Relaxed structures from a DFT study of interstitial H in amorphous In-Ga oxide (In:Ga = 1:2)

They can include metastable forms and reference structures, such as a clean host or a free molecule. Learned potentials proposed many of the starting structures, and made any amorphous part.

A periodic cell (Ga48HIn24O108, charge +1), relaxed in r2SCAN:
181
Lattice="13.0972 0 0 0 13.0972 0 0 0 13.0972" pbc="T T T"
O 10.659 9.451 0.085
O 0.772 6.038 0.201
O 3.146 8.987 0.344
Ga 10.255 11.235 0.331
O 8.369 10.845 0.422
Ga 13.035 1.888 0.603
O 0.671 10.539 0.561
In 4.538 0.109 0.737
O 11.18 12.812 0.689
Ga 2.771 3.423 0.79
O 3.565 5.455 0.831
O 6.648 5.758 1.015
O 5.72 11.483 1.034
O 6.266 1.385 1.236
Ga 8.504 6.143 1.343
O 12.767 8.218 1.295
O 3.299 1.687 1.374
Ga 11.092 4.178 1.433
O 0.703 0.559 1.596
O 11.539 2.415 1.6
O 9.135 7.956 1.698
O 9.332 4.528 1.803
In 9.922 1.063 1.867
H 6.172 5.779 1.861
Ga 0.073 6.527 1.95
Ga 7.143 10.791 1.925
In 12.84 11.844 2.02
In 1.743 9.148 2.071
O 3.258 12.241 2.331
In 11.014 8.825 2.361
O 10.91 10.94 2.381
Ga 2.27 0.681 2.515
O 12.529 4.857 2.483
O 6.787 9.059 2.47
O 2.507 3.984 2.611
Ga 3.094 5.769 2.609
O 1.756 7.037 2.58
Ga 6.643 2.05 2.868
O 8.467 1.989 3.077
O 3.463 9.411 3.243
O 8.065 11.792 3.222
O 6.574 3.84 3.277
O 8.122 6.265 3.288
O 11.78 7.19 3.425
Ga 8.215 8.22 3.391
O 0.63 10.348 3.368
Ga 8.375 4.413 3.525
O 4.622 6.321 3.487
Ga 3.773 11.158 3.715
O 10.237 0.265 3.815
In 5.176 8.389 3.771
Ga 9.895 11.496 3.926
O 9.59 9.411 4.035
O 0.036 12.769 4.037
O 5.824 0.876 4.081
O 5.535 10.992 4.074
O 2.6 1.255 4.217
Ga 13.053 4.482 4.227
O 0.431 2.712 4.294
Ga 2.307 3.175 4.322
Ga 6.704 12.295 4.41
O 9.663 3.791 4.604
Ga 9.386 1.825 4.769
In 5.388 4.778 4.798
Ga 12.624 1.216 4.899
O 1.676 4.945 4.882
O 7.052 7.964 4.876
Ga 0.908 11.369 4.893
Ga 4.25 1.337 5.049
O 4.062 3.187 4.966
Ga 11.299 6.799 5.13
O 2.753 11.598 5.24
O 11.114 2.07 5.499
O 11.949 5.115 5.546
O 7.253 4.907 5.74
O 10.651 11.351 5.702
O 9.631 7.181 5.789
O 4.886 8.909 5.842
Ga 7.936 6.57 5.86
O 2.047 7.934 6.075
O 7.312 12.533 6.088
O 8.151 1.995 6.161
Ga 10.782 3.777 6.221
O 11.952 8.188 6.175
In 10.055 9.338 6.215
O 4.529 5.785 6.406
O 4.569 0.274 6.521
Ga 6.588 9.012 6.515
O 8.09 10.067 6.513
O 0.513 10.555 6.491
O 12.961 0.43 6.578
In 2.487 5.883 6.571
Ga 0.496 8.729 6.623
Ga 6.591 1.009 6.826
O 5.862 2.711 6.929
Ga 3.494 8.755 6.955
Ga 3.345 12.037 7.012
Ga 11.398 12.487 6.981
O 2.358 2.297 7.06
Ga 7.644 3.612 7.21
O 9.416 4.523 7.252
O 7.207 7.445 7.38
Ga 7.479 11.441 7.673
O 10.388 0.711 7.766
Ga 1.173 1.132 7.758
O 11.797 3.317 7.885
O 3.449 10.352 7.895
In 4.099 2.817 8.022
O 1.952 12.59 8.091
O 1.424 5.13 8.194
O 6.252 10.082 8.245
In 5.506 6.198 8.299
O 3.584 7.469 8.298
O 10.103 9.092 8.328
O 6.696 0.016 8.435
O 11.681 5.95 8.453
O 0.638 8.704 8.533
O 11.88 11.611 8.534
O 7.137 4.908 8.634
Ga 12.858 4.569 8.727
In 0.71 10.941 8.696
Ga 9.915 5.336 8.786
Ga 11.492 1.749 8.859
O 7.98 2.572 8.862
O 4.175 4.702 8.958
O 8.734 11.667 9.072
In 8.753 0.719 9.165
In 8.208 8.3 9.152
O 0.176 1.478 9.29
In 11.631 7.842 9.296
Ga 4.87 10.489 9.442
O 4.204 12.262 9.558
O 4.858 1.879 9.683
Ga 2.539 4.867 9.736
O 9.619 6.891 9.787
O 6.475 7.372 9.812
In 2.275 8.111 9.818
In 10.47 10.713 9.808
Ga 5.69 0.239 10.119
Ga 7.73 3.916 10.085
O 2.376 3.128 10.225
O 10.383 1.446 10.299
O 9.546 4.434 10.402
O 12.996 4.065 10.534
O 11.973 9.504 10.506
O 4.13 9.153 10.584
O 1.595 11.064 10.576
O 1.897 6.227 10.74
O 8.726 9.517 10.843
Ga 2.814 12.424 10.788
O 7.475 0.397 10.93
Ga 0.808 2.264 10.961
O 5.951 11.1 10.977
Ga 3.77 2.133 11.174
Ga 5.495 7.904 11.179
O 2.274 0.954 11.348
O 11.842 6.776 11.303
In 7.932 11.447 11.325
Ga 10.13 5.819 11.562
O 4.476 6.491 11.647
O 10.08 11.967 11.594
O 6.898 3.693 11.714
O 1.355 8.588 11.668
O 5.084 0.814 11.93
Ga 10.7 0.729 11.976
O 12.48 1.405 12.016
Ga 12.916 5.263 11.951
Ga 1.938 10.277 12.347
In 12.433 8.652 12.352
O 3.338 11.6 12.443
In 7.169 1.747 12.514
O 4.039 3.383 12.492
O 8.838 6.568 12.614
O 6.386 8.693 12.575
In 5.375 4.932 12.658
In 2.616 6.935 12.696
In 4.908 10.189 12.73
O 11.274 4.824 12.825
In 8.563 8.675 12.795
O 9.21 1.369 13.02
O 1.119 3.14 13.006

A periodic cell (Ga48HIn24O108, charge +1), relaxed in HSE06:
181
Lattice="13.0972 0 0 0 13.0972 0 0 0 13.0972" pbc="T T T"
O 10.654 9.455 0.082
O 0.773 6.04 0.183
O 3.138 8.972 0.325
Ga 10.248 11.232 0.32
O 8.366 10.842 0.417
Ga 13.038 1.865 0.609
O 0.68 10.53 0.566
O 11.169 12.8 0.696
In 4.567 0.117 0.755
Ga 2.775 3.413 0.792
O 3.559 5.463 0.816
O 6.659 5.727 1.008
O 5.72 11.475 1.022
O 6.283 1.397 1.237
Ga 8.507 6.155 1.343
O 12.744 8.21 1.28
O 3.3 1.676 1.366
Ga 11.103 4.18 1.43
O 0.697 0.546 1.622
O 11.541 2.417 1.59
O 9.123 7.97 1.695
O 9.353 4.553 1.809
In 9.931 1.067 1.867
H 6.192 5.747 1.854
Ga 0.077 6.534 1.937
Ga 7.137 10.787 1.925
In 12.841 11.829 2.024
In 1.758 9.149 2.057
O 3.286 12.253 2.329
In 11.002 8.82 2.352
O 10.924 10.928 2.395
Ga 2.282 0.675 2.508
O 12.527 4.873 2.487
O 6.78 9.063 2.486
O 2.523 3.996 2.602
Ga 3.102 5.783 2.587
O 1.758 7.045 2.561
Ga 6.659 2.059 2.87
O 8.483 2.015 3.062
O 3.479 9.407 3.223
O 8.055 11.777 3.227
O 6.58 3.845 3.29
O 8.123 6.269 3.278
O 0.668 10.365 3.346
O 11.782 7.21 3.425
Ga 8.211 8.223 3.397
Ga 8.38 4.418 3.509
O 4.617 6.324 3.489
Ga 3.774 11.152 3.704
O 10.2 0.263 3.807
In 5.177 8.386 3.776
Ga 9.894 11.491 3.926
O 9.587 9.409 4.035
O 5.839 0.887 4.08
O 5.527 11.005 4.077
O 0.011 12.762 4.062
O 2.62 1.272 4.199
Ga 13.054 4.481 4.227
O 0.441 2.715 4.296
Ga 2.318 3.185 4.303
Ga 6.7 12.296 4.414
O 9.633 3.797 4.623
Ga 9.379 1.832 4.765
In 5.384 4.791 4.8
Ga 12.635 1.225 4.914
O 1.671 4.939 4.886
O 7.052 7.957 4.879
Ga 0.908 11.364 4.886
Ga 4.264 1.352 5.047
O 4.069 3.198 4.957
Ga 11.3 6.812 5.124
O 2.748 11.598 5.22
O 11.114 2.085 5.478
O 11.932 5.117 5.527
O 10.641 11.348 5.709
O 7.23 4.921 5.761
O 9.629 7.184 5.777
O 4.892 8.897 5.841
Ga 7.937 6.572 5.868
O 2.041 7.92 6.11
O 7.299 12.524 6.094
O 8.147 1.99 6.16
Ga 10.77 3.784 6.218
O 11.948 8.191 6.183
In 10.046 9.336 6.216
O 4.514 5.792 6.406
O 4.566 0.265 6.5
Ga 6.59 9.009 6.519
O 8.09 10.062 6.525
O 0.519 10.549 6.48
O 12.947 0.456 6.6
In 2.481 5.872 6.568
Ga 0.491 8.729 6.638
Ga 6.598 1 6.834
O 5.859 2.69 6.939
Ga 3.502 8.747 6.958
Ga 3.342 12.032 6.984
Ga 11.397 12.482 6.985
O 2.382 2.288 7.104
Ga 7.637 3.608 7.209
O 9.409 4.527 7.259
O 7.211 7.448 7.385
Ga 7.479 11.439 7.679
O 10.393 0.702 7.778
Ga 1.183 1.129 7.772
O 11.777 3.33 7.899
O 3.464 10.358 7.872
In 4.119 2.806 8.046
O 1.949 12.578 8.065
O 1.421 5.122 8.189
O 6.247 10.092 8.24
In 5.498 6.192 8.296
O 3.598 7.485 8.313
O 10.09 9.087 8.328
O 6.701 0.016 8.444
O 11.684 5.952 8.476
O 0.644 8.728 8.542
O 11.883 11.591 8.528
O 7.109 4.888 8.638
Ga 12.858 4.568 8.732
In 0.716 10.949 8.685
Ga 9.924 5.323 8.792
Ga 11.494 1.748 8.857
O 7.992 2.571 8.86
O 4.164 4.699 8.94
O 8.737 11.674 9.076
In 8.754 0.722 9.174
In 8.207 8.286 9.158
O 0.18 1.501 9.292
In 11.602 7.84 9.303
Ga 4.868 10.496 9.433
O 4.196 12.26 9.574
O 4.857 1.87 9.705
Ga 2.537 4.866 9.729
O 9.612 6.883 9.779
O 6.465 7.378 9.798
In 2.276 8.124 9.811
In 10.465 10.711 9.798
Ga 5.688 0.226 10.135
Ga 7.721 3.908 10.082
O 10.388 1.435 10.297
O 2.383 3.146 10.268
O 9.53 4.444 10.407
O 13.011 4.081 10.54
O 11.934 9.482 10.51
O 4.135 9.16 10.578
O 1.582 11.072 10.568
O 1.935 6.249 10.721
O 8.713 9.515 10.838
Ga 2.812 12.416 10.801
O 7.477 0.394 10.939
Ga 0.816 2.267 10.975
O 5.956 11.116 10.968
Ga 3.774 2.128 11.193
Ga 5.494 7.908 11.17
O 2.278 0.952 11.338
O 11.823 6.778 11.31
In 7.934 11.443 11.312
Ga 10.118 5.822 11.565
O 10.077 11.962 11.589
O 6.896 3.678 11.713
O 4.5 6.493 11.665
O 1.34 8.591 11.655
O 5.086 0.803 11.945
Ga 10.698 0.725 11.977
O 12.479 1.398 12.023
Ga 12.894 5.275 11.951
In 12.424 8.65 12.348
Ga 1.93 10.267 12.338
O 3.33 11.577 12.438
In 7.179 1.743 12.516
O 4.059 3.372 12.515
O 8.844 6.588 12.62
O 6.384 8.711 12.556
In 5.375 4.926 12.657
In 2.619 6.932 12.678
In 4.907 10.197 12.715
O 11.266 4.825 12.823
In 8.559 8.687 12.79
O 9.214 1.363 13.026
O 1.126 3.111 13.023

A periodic cell (Ga48In24O108), relaxed in r2SCAN:
180
Lattice="13.0972 0 0 0 13.0972 0 0 0 13.0972" pbc="T T T"
O 10.594 9.378 0.048
O 0.785 6.054 0.184
O 3.128 8.988 0.327
Ga 10.241 11.179 0.328
Ga 13.066 1.899 0.531
O 8.349 10.846 0.463
O 0.656 10.498 0.564
O 11.194 12.754 0.636
In 4.506 0.189 0.843
Ga 2.741 3.422 0.832
O 3.518 5.461 0.874
Ga 8.418 6.059 0.98
O 5.745 11.564 0.967
O 6.683 5.741 1.138
O 6.277 1.464 1.3
O 12.698 8.164 1.256
Ga 11.107 4.21 1.377
O 0.689 0.527 1.47
O 3.181 1.684 1.467
O 11.557 2.45 1.528
O 9.043 7.771 1.648
O 9.345 4.634 1.773
In 10.051 1.019 1.892
Ga 0.082 6.521 1.942
Ga 7.053 10.855 2.043
In 12.836 11.824 2.006
In 1.78 9.16 2.063
In 10.945 8.695 2.312
O 10.944 10.813 2.297
O 6.775 9.06 2.414
O 3.247 12.261 2.355
O 12.518 4.86 2.454
Ga 2.121 0.616 2.635
O 2.412 4.001 2.639
Ga 3.056 5.761 2.64
O 1.738 7.064 2.603
Ga 6.748 2.058 2.926
O 8.53 1.581 3.248
O 3.562 9.452 3.17
Ga 8.181 8.209 3.335
O 8.24 11.835 3.255
O 6.743 3.813 3.401
Ga 8.429 4.605 3.447
O 0.633 10.288 3.373
O 11.756 7.157 3.464
O 10.934 0.107 3.592
O 4.521 6.307 3.593
In 5.168 8.31 3.749
Ga 3.925 11.18 3.664
O 8.347 6.368 3.813
O 5.744 11.167 3.779
Ga 10.048 11.463 3.853
O 0.506 12.831 3.885
O 9.599 9.331 3.997
O 5.88 0.939 4.143
O 0.318 2.625 4.233
Ga 12.995 4.414 4.196
O 2.655 1.289 4.266
Ga 2.256 3.147 4.347
Ga 6.873 12.413 4.43
Ga 12.4 1.058 4.628
O 9.596 3.863 4.584
In 5.412 4.801 4.832
Ga 1.082 11.34 4.832
Ga 9.201 2.068 4.903
O 4.064 3.256 4.921
O 1.589 4.868 4.931
O 6.998 8.087 4.859
Ga 4.298 1.424 5.072
Ga 11.248 6.799 5.173
O 2.923 11.538 5.214
O 10.963 2.02 5.459
O 11.905 5.086 5.516
Ga 7.957 6.605 5.737
O 10.626 11.357 5.662
O 4.854 9.095 5.784
O 7.138 4.984 5.958
O 2.067 7.929 6.05
O 9.672 7.168 6.067
O 11.962 8.208 6.179
In 10.02 9.339 6.205
O 7.276 12.588 6.161
O 8.024 2.046 6.283
Ga 10.83 3.733 6.252
O 12.854 0.406 6.39
O 4.511 5.907 6.382
O 0.585 10.567 6.418
O 4.559 0.325 6.549
In 2.48 5.868 6.543
Ga 6.561 9.061 6.495
O 8.073 10.116 6.521
Ga 0.518 8.745 6.565
Ga 6.471 1.026 6.942
Ga 3.51 8.767 6.933
O 2.296 2.349 7.019
O 5.753 2.736 7.028
Ga 3.367 12.047 7.003
Ga 11.351 12.506 6.959
Ga 7.565 3.651 7.315
O 9.426 4.384 7.267
O 7.184 7.497 7.335
Ga 1.068 1.143 7.568
Ga 7.461 11.461 7.712
O 10.357 0.719 7.789
O 11.881 3.265 7.842
O 3.394 10.365 7.903
O 1.899 12.631 7.94
In 3.987 2.768 8.135
O 1.431 5.175 8.2
In 5.551 6.21 8.248
O 6.198 10.128 8.231
O 3.6 7.526 8.309
O 10.09 9.149 8.313
O 11.671 5.928 8.392
O 6.647 0.007 8.511
O 0.63 8.729 8.489
O 11.874 11.592 8.476
In 0.73 10.971 8.624
Ga 12.867 4.578 8.697
O 7.219 4.984 8.734
Ga 9.867 5.363 8.707
Ga 11.479 1.741 8.877
O 4.189 4.728 8.907
O 7.891 2.583 8.951
In 8.192 8.31 9.116
O 8.727 11.703 9.084
In 8.711 0.747 9.201
O 0.178 1.423 9.211
In 11.64 7.861 9.185
Ga 4.813 10.514 9.427
O 4.112 12.282 9.554
Ga 2.578 4.904 9.724
O 9.644 6.92 9.694
O 4.852 1.844 9.755
O 6.435 7.431 9.777
In 2.257 8.131 9.794
In 10.46 10.723 9.795
Ga 5.657 0.172 10.22
O 2.425 3.14 10.175
Ga 7.762 3.945 10.175
O 10.368 1.45 10.317
O 9.603 4.447 10.351
O 13.019 4.039 10.495
O 11.933 9.473 10.485
O 4.114 9.19 10.605
O 1.515 11.117 10.552
O 1.92 6.24 10.738
O 8.675 9.536 10.819
Ga 2.753 12.451 10.809
Ga 0.82 2.249 10.868
O 5.917 11.232 10.931
O 7.478 0.407 10.995
Ga 3.791 2.158 11.246
O 11.917 6.743 11.203
Ga 5.464 7.897 11.171
O 2.258 0.999 11.364
Ga 10.213 5.856 11.437
In 7.918 11.454 11.361
O 1.335 8.6 11.634
O 10.07 11.948 11.586
O 4.504 6.474 11.71
O 6.95 3.702 11.8
Ga 12.97 5.227 11.936
Ga 10.703 0.702 11.987
O 5.062 0.816 12.017
O 12.483 1.413 11.955
In 12.402 8.601 12.313
Ga 1.896 10.275 12.319
O 8.862 6.63 12.382
O 3.275 11.596 12.433
O 6.353 8.766 12.522
In 7.186 1.756 12.565
O 4.056 3.406 12.565
In 2.637 6.938 12.693
In 4.883 10.25 12.708
O 11.286 4.863 12.783
In 8.498 8.708 12.79
In 5.416 4.972 12.873
O 1.108 3.204 12.977
O 9.238 1.365 13.081

A periodic cell (Ga48In24O108), relaxed in HSE06:
180
Lattice="13.0972 0 0 0 13.0972 0 0 0 13.0972" pbc="T T T"
O 10.586 9.398 0.043
O 0.798 6.032 0.164
O 3.128 8.966 0.309
Ga 10.23 11.187 0.32
Ga 13.064 1.873 0.538
O 8.344 10.854 0.458
O 0.669 10.466 0.573
O 11.187 12.744 0.645
Ga 2.745 3.399 0.833
In 4.537 0.2 0.859
O 3.529 5.479 0.857
Ga 8.42 6.078 0.989
O 5.738 11.557 0.971
O 6.697 5.71 1.116
O 12.636 8.118 1.217
O 6.295 1.47 1.297
Ga 11.106 4.215 1.372
O 0.682 0.505 1.489
O 3.187 1.667 1.47
O 11.556 2.454 1.518
O 9.037 7.789 1.651
O 9.355 4.659 1.782
In 10.065 1.02 1.896
Ga 0.09 6.519 1.915
In 12.852 11.794 2.002
In 1.825 9.159 2.053
Ga 7.047 10.859 2.054
In 10.942 8.694 2.312
O 10.969 10.809 2.318
O 6.777 9.068 2.437
O 3.267 12.264 2.355
O 12.502 4.881 2.458
Ga 2.13 0.602 2.632
O 2.433 4.016 2.623
Ga 3.073 5.776 2.611
O 1.743 7.072 2.568
Ga 6.758 2.065 2.927
O 8.543 1.599 3.238
O 3.597 9.447 3.157
Ga 8.187 8.22 3.346
O 0.682 10.287 3.35
O 8.241 11.838 3.262
O 6.742 3.815 3.405
Ga 8.422 4.613 3.445
O 11.772 7.192 3.48
O 10.914 0.122 3.61
O 4.522 6.311 3.595
Ga 3.936 11.176 3.657
O 8.314 6.373 3.804
In 5.183 8.302 3.761
O 5.75 11.189 3.773
Ga 10.055 11.467 3.857
O 0.486 12.814 3.901
O 9.601 9.338 3.998
O 5.886 0.949 4.141
O 0.316 2.626 4.213
Ga 12.986 4.411 4.194
O 2.658 1.299 4.253
Ga 2.261 3.154 4.314
Ga 6.877 12.424 4.434
Ga 12.401 1.061 4.637
O 9.578 3.875 4.593
In 5.403 4.804 4.833
Ga 1.087 11.327 4.823
Ga 9.204 2.079 4.899
O 4.062 3.259 4.91
O 1.58 4.854 4.929
O 7.003 8.095 4.869
Ga 4.299 1.431 5.074
Ga 11.259 6.817 5.176
O 2.925 11.529 5.198
O 10.965 2.045 5.457
O 11.894 5.091 5.505
Ga 7.953 6.608 5.736
O 10.626 11.352 5.669
O 4.861 9.071 5.79
O 7.12 4.994 5.956
O 9.667 7.186 6.033
O 2.06 7.911 6.083
O 11.959 8.204 6.216
In 10.009 9.342 6.208
O 7.275 12.587 6.165
O 8.02 2.051 6.271
Ga 10.816 3.751 6.253
O 12.845 0.426 6.406
O 4.489 5.89 6.388
O 0.594 10.558 6.409
O 4.562 0.307 6.526
In 2.468 5.851 6.534
Ga 6.565 9.059 6.507
O 8.072 10.117 6.534
Ga 0.516 8.744 6.585
Ga 6.478 1.021 6.944
Ga 3.514 8.758 6.938
O 5.747 2.717 7.027
Ga 3.365 12.04 6.983
Ga 11.353 12.502 6.964
O 2.323 2.326 7.062
Ga 7.557 3.652 7.305
O 9.413 4.413 7.264
O 7.185 7.494 7.341
Ga 1.077 1.134 7.584
Ga 7.461 11.464 7.718
O 10.363 0.71 7.801
O 11.844 3.288 7.865
O 3.415 10.369 7.886
O 1.895 12.612 7.923
In 4.006 2.768 8.151
O 1.429 5.156 8.19
In 5.536 6.207 8.248
O 6.197 10.138 8.23
O 3.614 7.54 8.322
O 10.073 9.146 8.315
O 11.677 5.935 8.417
O 6.651 0.012 8.516
O 0.64 8.751 8.502
O 11.875 11.578 8.474
In 0.728 10.976 8.623
Ga 12.867 4.577 8.706
O 7.17 4.956 8.729
Ga 9.885 5.351 8.717
Ga 11.478 1.742 8.877
O 7.909 2.58 8.935
O 4.176 4.724 8.898
In 8.188 8.296 9.124
O 8.728 11.713 9.088
In 8.714 0.749 9.209
O 0.179 1.45 9.212
In 11.615 7.866 9.183
Ga 4.815 10.519 9.423
O 4.112 12.277 9.571
Ga 2.571 4.901 9.718
O 9.636 6.914 9.686
O 4.845 1.841 9.771
O 6.428 7.432 9.769
In 2.263 8.143 9.79
In 10.452 10.724 9.787
Ga 5.654 0.171 10.229
O 2.425 3.156 10.222
Ga 7.746 3.933 10.16
O 10.369 1.446 10.317
O 9.579 4.459 10.355
O 13.03 4.055 10.504
O 11.899 9.458 10.481
O 1.511 11.116 10.545
O 4.12 9.193 10.599
O 1.95 6.263 10.714
O 8.662 9.54 10.815
Ga 2.753 12.439 10.821
Ga 0.826 2.253 10.888
O 5.925 11.235 10.931
O 7.476 0.408 11.001
O 11.894 6.75 11.207
Ga 5.465 7.9 11.167
Ga 3.79 2.152 11.262
In 7.921 11.457 11.349
O 2.261 0.991 11.354
Ga 10.192 5.865 11.439
O 1.319 8.598 11.621
O 10.067 11.95 11.581
O 4.523 6.473 11.715
O 6.946 3.68 11.787
Ga 12.937 5.251 11.927
Ga 10.698 0.702 11.987
O 5.056 0.805 12.027
O 12.479 1.405 11.961
In 12.386 8.606 12.301
Ga 1.894 10.254 12.311
O 8.867 6.657 12.395
O 3.268 11.564 12.426
O 6.352 8.776 12.513
In 7.204 1.756 12.567
O 4.072 3.393 12.589
In 2.642 6.928 12.672
In 4.89 10.258 12.698
O 11.271 4.868 12.779
In 8.499 8.726 12.788
In 5.416 4.968 12.867
O 1.121 3.157 12.993
O 9.243 1.357 13.091

A periodic cell (Ga48HIn24O108, charge +1), relaxed in r2SCAN:
181
Lattice="13.0972 0 0 0 13.0972 0 0 0 13.0972" pbc="T T T"
O 10.636 9.447 0.021
O 0.856 5.962 0.188
O 3.135 9.039 0.32
Ga 10.227 11.215 0.317
Ga 12.992 1.803 0.522
O 0.614 10.466 0.502
O 8.343 10.861 0.462
O 11.159 12.786 0.647
In 4.478 0.121 0.82
Ga 2.659 3.209 0.817
O 3.768 5.802 0.837
O 6.674 5.762 0.983
O 5.746 11.542 0.982
O 12.744 8.128 1.235
O 6.244 1.431 1.303
Ga 8.509 6.178 1.296
O 0.685 0.458 1.442
Ga 11.096 4.183 1.373
O 3.155 1.567 1.497
O 11.536 2.42 1.53
O 9.158 7.969 1.686
O 9.344 4.564 1.807
H 6.167 5.89 1.801
In 10.005 1.022 1.901
Ga 0.122 6.48 1.916
Ga 7.073 10.856 2.045
In 12.839 11.78 1.968
In 1.815 9.126 2.066
In 11.051 8.753 2.34
O 10.953 10.851 2.316
O 12.508 4.846 2.449
O 3.211 12.163 2.354
O 2.529 4.026 2.504
Ga 3.145 5.799 2.543
O 6.812 9.065 2.47
O 1.769 7.034 2.601
Ga 2.08 0.503 2.666
Ga 6.719 2.043 2.922
O 8.063 6.346 3.242
O 3.58 9.39 3.21
O 8.238 11.86 3.25
O 8.519 1.644 3.259
O 6.686 3.815 3.338
O 0.635 10.255 3.345
Ga 8.248 8.265 3.39
Ga 8.385 4.572 3.515
O 4.649 6.272 3.517
O 11.814 7.169 3.455
O 10.876 0.158 3.65
Ga 3.925 11.13 3.681
In 5.227 8.29 3.767
O 5.742 11.149 3.804
Ga 10.047 11.485 3.88
O 0.487 12.797 3.876
O 9.647 9.395 4.04
O 0.337 2.602 4.136
O 5.871 0.937 4.161
O 2.643 1.276 4.24
Ga 2.275 3.142 4.209
Ga 12.977 4.38 4.184
Ga 6.863 12.411 4.43
Ga 12.401 1.065 4.621
O 9.597 3.917 4.636
O 1.606 4.838 4.837
In 5.404 4.768 4.843
Ga 1.066 11.301 4.825
Ga 9.246 2.075 4.907
O 4.043 3.242 4.882
O 7.084 7.997 4.896
Ga 4.269 1.409 5.074
Ga 11.317 6.793 5.151
O 2.907 11.515 5.216
O 11.004 2.094 5.462
O 11.946 5.084 5.536
O 10.64 11.37 5.682
O 7.224 4.96 5.82
O 9.639 7.172 5.808
O 4.902 9.039 5.785
Ga 7.932 6.611 5.917
O 2.075 7.893 6.07
O 11.956 8.173 6.221
In 10.046 9.349 6.211
O 7.3 12.601 6.153
O 8.051 2.068 6.28
Ga 10.807 3.789 6.291
O 12.86 0.42 6.382
O 4.513 5.882 6.383
O 0.572 10.535 6.414
O 4.554 0.318 6.548
In 2.468 5.805 6.483
Ga 6.589 9.065 6.52
O 8.088 10.12 6.508
Ga 0.523 8.715 6.587
Ga 6.48 1.038 6.911
Ga 3.526 8.752 6.918
O 2.309 2.319 7.031
O 5.755 2.753 6.98
Ga 3.354 12.043 7.004
Ga 11.355 12.529 6.96
Ga 7.569 3.66 7.301
O 9.402 4.499 7.297
O 7.188 7.501 7.401
Ga 1.069 1.13 7.585
Ga 7.473 11.474 7.7
O 10.351 0.739 7.779
O 11.812 3.305 7.884
O 3.433 10.355 7.883
O 1.881 12.603 7.952
In 3.995 2.769 8.114
O 1.414 5.152 8.154
O 6.227 10.127 8.236
In 5.476 6.234 8.321
O 3.651 7.548 8.323
O 10.083 9.116 8.319
O 11.662 5.946 8.444
O 6.649 0.031 8.493
O 0.644 8.722 8.499
O 11.864 11.611 8.477
In 0.701 10.954 8.643
Ga 12.859 4.582 8.708
O 7.128 4.971 8.693
Ga 9.892 5.353 8.81
Ga 11.463 1.75 8.886
O 7.891 2.61 8.935
O 4.144 4.717 8.909
O 8.724 11.711 9.08
In 8.696 0.762 9.184
O 0.163 1.45 9.209
In 8.207 8.328 9.173
In 11.643 7.864 9.254
Ga 4.824 10.527 9.414
O 4.127 12.296 9.537
Ga 2.527 4.899 9.71
O 4.846 1.876 9.754
O 9.635 6.926 9.789
O 6.479 7.412 9.819
In 2.276 8.137 9.781
In 10.456 10.742 9.793
Ga 5.652 0.203 10.204
O 2.389 3.147 10.197
Ga 7.698 3.962 10.155
O 10.326 1.49 10.308
O 9.518 4.472 10.434
O 12.996 4.061 10.508
O 11.972 9.53 10.461
O 1.555 11.089 10.544
O 4.127 9.212 10.602
O 1.841 6.245 10.696
O 8.691 9.559 10.846
Ga 2.76 12.451 10.789
Ga 0.789 2.256 10.898
O 5.919 11.231 10.934
O 7.455 0.433 10.983
Ga 3.752 2.158 11.231
Ga 5.468 7.924 11.167
O 2.24 0.986 11.347
O 11.878 6.803 11.271
In 7.912 11.481 11.363
O 4.445 6.468 11.494
Ga 10.152 5.879 11.55
O 1.366 8.597 11.629
O 10.046 11.981 11.575
O 6.834 3.713 11.763
O 12.435 1.37 11.928
Ga 12.947 5.297 11.911
Ga 10.644 0.729 11.973
O 5.04 0.845 12.013
In 12.436 8.706 12.324
Ga 1.93 10.285 12.32
O 3.296 11.628 12.433
In 7.141 1.764 12.571
O 3.945 3.417 12.589
O 8.84 6.615 12.586
In 2.625 6.975 12.639
O 6.349 8.737 12.553
In 5.314 4.981 12.669
In 4.897 10.251 12.7
O 11.29 4.872 12.794
In 8.53 8.721 12.809
O 1.064 3.077 12.963
O 9.189 1.38 13.083
